Relaxed crystal structures

Mg5Ta3N8 (R-3m), relaxed in r2SCAN+rVV10:
{"group": "R-3m", "cell": {"a": 6.141, "c": 15.132}, "sites": [["Mg", "3a", 0, 0, 0], ["Mg", "3b", 0, 0, 0.5], ["Mg", "9d", 0.5, 0, 0.5], ["Ta", "9e", 0.5, 0, 0], ["N", "6c", 0, 0, 0.2535], ["N", "18h", 0.1615, 0.8385, 0.5883]]}

Li2BaMg2Ge2 (R-3m), relaxed in r2SCAN+rVV10:
{"group": "R-3m", "cell": {"a": 4.578, "c": 26.124}, "sites": [["Li", "6c", 0, 0, 0.43], ["Ba", "3a", 0, 0, 0], ["Mg", "6c", 0, 0, 0.1359], ["Ge", "6c", 0, 0, 0.2425]]}

Mg3In (R-3m), relaxed in r2SCAN+rVV10:
{"group": "R-3m", "cell": {"a": 6.31, "c": 30.631}, "sites": [["Mg", "18h", 0.1666, 0.8334, 0.2083], ["Mg", "18h", 0.1665, 0.8335, 0.625], ["In", "6c", 0, 0, 0.1255], ["In", "6c", 0, 0, 0.2908]]}

Ba2Mg17 (R-3m), relaxed in r2SCAN+rVV10:
{"group": "R-3m", "cell": {"a": 10.598, "c": 15.494}, "sites": [["Ba", "6c", 0, 0, 0.3387], ["Mg", "6c", 0, 0, 0.0977], ["Mg", "9d", 0.5, 0, 0.5], ["Mg", "18f", 0.2919, 0, 0], ["Mg", "18h", 0.1663, 0.8337, 0.1799]]}

Li4Mg (R-3m), relaxed in r2SCAN:
{"group": "R-3m", "cell": {"a": 3.101, "c": 38.026}, "sites": [["Li", "6c", 0, 0, 0.2002], ["Li", "6c", 0, 0, 0.4], ["Mg", "3a", 0, 0, 0]]}

Li2BaMg2Si2 (R-3m), relaxed in r2SCAN+rVV10:
{"group": "R-3m", "cell": {"a": 4.556, "c": 26.093}, "sites": [["Li", "6c", 0, 0, 0.4301], ["Ba", "3a", 0, 0, 0], ["Mg", "6c", 0, 0, 0.1357], ["Si", "6c", 0, 0, 0.2415]]}

Mg3Ag4In (R-3m), relaxed in r2SCAN+rVV10:
{"group": "R-3m", "cell": {"a": 4.674, "c": 22.967}, "sites": [["Mg", "3a", 0, 0, 0], ["Mg", "6c", 0, 0, 0.2506], ["Ag", "6c", 0, 0, 0.1232], ["Ag", "6c", 0, 0, 0.3736], ["In", "3b", 0, 0, 0.5]]}

La2MgAl3 (R-3m), relaxed in r2SCAN+rVV10:
{"group": "R-3m", "cell": {"a": 5.864, "c": 14.085}, "sites": [["La", "6c", 0, 0, 0.381], ["Mg", "3a", 0, 0, 0], ["Al", "9d", 0.5, 0, 0.5]]}

Mg2Ni3P (R-3m), relaxed in r2SCAN+rVV10:
{"group": "R-3m", "cell": {"a": 4.915, "c": 10.758}, "sites": [["Mg", "6c", 0, 0, 0.3743], ["Ni", "9d", 0.5, 0, 0.5], ["P", "3a", 0, 0, 0]]}

Mg2Ni3Si (R-3m), relaxed in r2SCAN+rVV10:
{"group": "R-3m", "cell": {"a": 4.935, "c": 10.952}, "sites": [["Mg", "6c", 0, 0, 0.3748], ["Ni", "9d", 0.5, 0, 0.5], ["Si", "3a", 0, 0, 0]]}

MgNi2 (Fd-3m), relaxed in r2SCAN+rVV10:
{"group": "Fd-3m", "origin": 2, "cell": {"a": 6.722}, "sites": [["Mg", "8b", 0.375, 0.375, 0.375], ["Ni", "16c", 0, 0, 0]]}
